Relaxed structures: K0.5Ag0.5Ta0.5Nb0.5O3/Ba0.5Pb0.5TiO3 on SrTiO3(001)

Each layer is strained to the substrate's lattice, and an alloy is one ordered cell. In a superlattice, the layers' middles were held while the interfaces relaxed.

Bulk K0.5Ag0.5Ta0.5Nb0.5O3, strained in its (001) plane, started from a⁻a⁻c⁻ tilts (K0.5Ag0.5Ta0.5Nb0.5O3), relaxed in r2SCAN:
{"group": "P-1", "cell": {"a": 5.524, "b": 5.524, "c": 8.016, "alpha": 90.0, "beta": 90.02, "gamma": 90.0}, "sites": [["Ag", "2i", 0.5, 0.0001, 0.25], ["K", "2i", 0, 0.5, 0.25], ["Nb", "1b", 0, 0, 0.5], ["Nb", "1e", 0.5, 0.5, 0], ["O", "2i", 0, 0.0003, 0.2495], ["O", "2i", 0.2238, 0.276, 0.5002], ["O", "2i", 0.2241, 0.7238, 0.0002], ["O", "2i", 0.2763, 0.7765, 0.4998], ["O", "2i", 0.2764, 0.2237, 0.9998], ["O", "2i", 0.5, 0.5005, 0.7495], ["Ta", "1a", 0, 0, 0], ["Ta", "1h", 0.5, 0.5, 0.5]]}

A superlattice of the two layers (6 Ag, 5 Ba, 7 K, 7 Nb, 72 O, 6 Pb, 6 Ta and 11 Ti atoms), relaxed in r2SCAN:
120
Lattice="5.524 0 0 0 5.524 0 -0.0018 -0.0009 48.0452" pbc="T T T"
O 4.152 1.337 0.033
O 1.37 4.121 0.028
O 4.17 4.117 0.079
Ba 2.756 0.03 2.019
O 2.758 2.75 2.014
O 0.012 5.452 2.042
Pb 5.499 2.928 2.07
Ti 5.522 0.095 3.992
O 1.384 1.348 4.035
O 4.14 1.342 4.026
Ti 2.753 2.815 4.035
O 1.376 4.091 4.025
O 4.158 4.082 4.012
Ba 2.76 0.02 6.028
O 2.771 2.768 6.028
Pb 5.513 2.87 6.041
O 5.521 5.456 6.035
Ti 0 0 8.025
O 1.374 1.388 8.025
O 4.15 1.388 8.025
Ti 2.762 2.762 8.025
O 1.374 4.136 8.025
O 4.15 4.136 8.025
O 0 0 10.031
Ba 2.762 0 10.031
Pb 0 2.762 10.031
O 2.762 2.762 10.031
Ti 0 0 12.037
O 1.374 1.388 12.037
O 4.15 1.388 12.037
Ti 2.762 2.762 12.037
O 1.374 4.136 12.037
O 4.15 4.136 12.037
O 0 0 14.043
Ba 2.762 0 14.043
Pb 0 2.762 14.043
O 2.762 2.762 14.043
Ti 5.517 0.078 16.048
O 1.387 1.347 16.046
O 4.147 1.347 16.049
Ti 2.746 2.814 16.039
O 1.379 4.099 16.045
O 4.158 4.093 16.052
Pb 5.476 2.924 18.035
Ba 2.753 0.033 18.072
O 2.777 2.757 18.06
O 0.005 5.444 18.054
Ti 2.732 2.821 20.036
O 4.189 4.062 20.03
Ti 5.508 0.102 20.074
O 4.162 1.35 20.055
O 1.379 1.355 20.08
O 1.376 4.082 20.056
Pb 5.462 2.887 21.858
K 2.742 0.032 21.987
O 2.841 2.798 22.079
O 5.488 5.414 22.071
O 4.028 1.235 24.044
O 1.297 1.462 23.977
Nb 2.749 2.79 24.047
O 1.513 4.244 24.047
Ta 5.512 0.037 24.079
O 4.318 3.967 24.19
O 0.069 0.102 26.065
O 2.654 2.692 26.079
Ag 0.021 2.75 26.081
K 2.774 5.511 26.06
O 4.288 3.999 27.908
Nb 5.508 0.003 28.075
O 4.015 1.241 28.068
Ta 2.753 2.773 28.056
O 1.521 4.277 28.07
O 1.257 1.503 28.231
K 2.734 0.026 30.063
O 2.912 2.85 30.064
Ag 5.505 2.773 30.062
O 5.432 5.372 30.071
O 1.249 1.512 31.866
Ta -0.001 0 32.059
O 4.008 1.248 32.059
Nb 2.761 2.762 32.059
O 1.515 4.275 32.059
O 4.273 4.012 32.253
O 0.096 0.157 34.053
Ag 0.016 2.744 34.058
O 2.603 2.665 34.062
K 2.786 5.499 34.058
O 4.273 4.011 35.862
Nb -0.001 0 36.056
O 4.01 1.246 36.055
Ta 2.761 2.762 36.056
O 1.513 4.277 36.056
O 1.249 1.512 36.249
O 2.919 2.858 38.05
K 2.736 0.024 38.054
Ag 5.506 2.779 38.054
O 5.427 5.366 38.058
O 1.258 1.502 39.866
O 4.007 1.244 40.047
Nb 2.755 2.769 40.018
O 1.517 4.267 40.047
Ta 5.513 0.004 40.068
O 4.28 3.997 40.237
O 0.083 0.138 42.04
O 2.611 2.673 42.046
K 2.789 5.493 42.041
Ag 0.006 2.742 42.056
O 4.258 4.017 43.91
O 3.979 1.235 44.046
Ta 2.783 2.736 43.989
O 1.511 4.291 44.048
Nb 0.033 5.516 44.083
O 1.206 1.551 44.197
O 2.84 2.805 46.028
O 5.473 5.433 46.049
K 2.753 0.012 46.072
Ag 5.521 2.789 46.11
Ti 5.502 0.068 47.965
O 1.384 1.337 48.03
Nb 2.749 2.806 47.963
